Relaxed structures: In0.5Ga0.5As/In0.0625Al0.0625Ga0.875As on In0.25Al0.75As(001)

Each layer is strained to the substrate's lattice, and an alloy is one quasirandom cell.

Bulk In0.0625Al0.0625Ga0.875As, strained in its (001) plane (1 Al, 16 As, 14 Ga and 1 In atoms), relaxed in r2SCAN+rVV10:
32
Lattice="8.1614 0 0 0 8.1614 0 0 0 11.1887" pbc="T T T"
Ga 0.016 4.099 0.67
Ga 4.064 4.097 0.675
Al 0.015 8.148 0.679
Ga 4.063 8.145 0.677
As 6.121 4.17 2.016
As 6.121 8.068 2.014
As 2.04 0.001 2.098
As 2.04 4.081 2.097
Ga 2.043 2.041 3.503
In 6.12 2.039 3.496
Ga 2.042 6.121 3.497
Ga 6.119 6.119 3.491
As 0 6.121 4.894
As 4.081 6.119 4.897
As 0.09 2.04 4.975
As 3.991 2.041 4.977
Ga 0.016 4.096 6.317
Ga 4.065 4.097 6.319
Ga 0.017 8.145 6.318
Ga 4.064 8.145 6.318
As 6.121 0 7.692
As 2.041 4.094 7.716
As 6.121 4.081 7.692
As 2.04 8.148 7.717
Ga 2.04 2.042 9.094
Ga 6.122 2.042 9.09
Ga 2.04 6.119 9.09
Ga 6.122 6.12 9.087
As 0 2.04 10.492
As 4.081 2.041 10.49
As 0.013 6.125 10.467
As 4.068 6.121 10.464

A superlattice of the two layers (2 Al, 48 As, 32 Ga and 14 In atoms), relaxed in r2SCAN:
96
Lattice="8.1614 0 0 0 8.1614 0 0 0 34.6725" pbc="T T T"
Ga 0.001 4.125 0.709
Ga 4.075 4.115 0.712
Ga 4.076 8.118 0.735
In 8.157 8.125 0.781
As 2.039 4.117 2.077
As 6.116 4.161 2.113
As 2.158 8.142 2.214
As 5.997 8.072 2.248
In 2.088 2.093 3.713
In 6.08 2.08 3.708
Ga 6.074 6.074 3.664
In 2.077 6.082 3.766
As 8.026 6.117 5.129
As 0.002 2.035 5.247
As 4.21 6.012 5.258
As 4.087 2.152 5.377
Ga 4.126 4.12 6.804
In 8.119 4.115 6.788
In 4.121 8.127 6.796
In 8.11 8.118 6.793
As 2.144 4.189 8.224
As 6.018 4.083 8.347
As 2.036 8.051 8.341
As 6.115 0.006 8.464
In 2.077 2.076 9.766
Ga 6.079 2.081 9.783
Ga 2.081 6.081 9.763
Ga 6.087 6.089 9.773
As 0.001 6.011 11.092
As 8.053 2.155 11.196
As 4.087 6.115 11.216
As 4.186 2.04 11.32
Ga 8.116 4.119 12.634
In 8.121 8.13 12.611
Ga 4.117 4.11 12.657
Ga 4.127 8.126 12.66
As 2.128 0.019 14.034
As 2.031 4.07 13.954
As 6.121 4.191 14.103
As 6.04 8.052 14.183
In 2.057 2.069 15.621
In 6.109 2.063 15.628
In 2.051 6.101 15.564
Ga 6.102 6.1 15.654
As 4.134 6.102 17.123
As 8.1 6.124 17.093
As 0.005 2.046 17.224
As 4.081 2.054 17.252
Ga 0.004 4.125 18.537
Al 0.004 8.126 18.526
Ga 4.076 8.12 18.544
Ga 4.078 4.119 18.571
As 6.129 4.178 19.908
As 2.035 8.136 19.946
As 6.127 8.058 19.889
As 2.034 4.104 19.96
Ga 2.039 2.037 21.339
In 6.124 2.032 21.362
Ga 2.039 6.123 21.377
Ga 6.123 6.123 21.377
As 0.099 2.038 22.831
As 3.984 2.039 22.826
As 0.002 6.122 22.773
As 4.08 6.12 22.769
Ga 0.02 4.091 24.181
Ga 4.063 4.091 24.178
Ga 0.02 8.15 24.181
Ga 4.063 8.15 24.179
As 6.124 0.003 25.548
As 2.042 4.09 25.579
As 6.121 4.077 25.551
As 2.04 8.15 25.577
Ga 6.124 2.039 26.948
Ga 2.039 6.121 26.946
Ga 6.124 6.122 26.942
Ga 2.039 2.038 26.953
As 4.081 2.032 28.338
As 0.016 6.125 28.33
As 4.067 6.128 28.317
As 0.001 2.037 28.352
Ga 0.02 4.093 29.72
Ga 4.064 4.092 29.692
Al 0.019 8.149 29.731
Ga 4.062 8.149 29.729
As 6.106 4.164 31.036
As 2.061 4.071 31.13
As 6.122 8.07 31.064
As 2.041 0.011 31.159
In 6.107 2.049 32.536
Ga 2.056 6.108 32.525
Ga 6.103 6.104 32.515
Ga 2.064 2.055 32.576
As 8.157 6.049 33.872
As 4.082 6.12 33.942
As 0.08 2.121 34.001
As 4.011 2.032 34.071
